Relaxed structures: BeCu2SiS4

In BeCu2SiS4, every Be atom was replaced by Mg, Ca or Sr. Each began in the structure of BeCu2SiS4, and the atoms and the lattice relaxed within its symmetry.

BeCu2SiS4 (I-42m), relaxed in r2SCAN:
{"group": "I-42m", "cell": {"a": 5.006, "c": 10.597}, "sites": [["Be", "2a", 0, 0, 0], ["Cu", "4d", 0, 0.5, 0.25], ["S", "8i", 0.2493, 0.2493, 0.8842], ["Si", "2b", 0, 0, 0.5]]}

CaCu2SiS4 (I-42m), relaxed in PBEsol:
{"group": "I-42m", "cell": {"a": 5.809, "c": 9.076}, "sites": [["Ca", "2a", 0, 0, 0], ["Cu", "4d", 0, 0.5, 0.25], ["S", "8i", 0.2081, 0.2081, 0.3599], ["Si", "2b", 0, 0, 0.5]]}
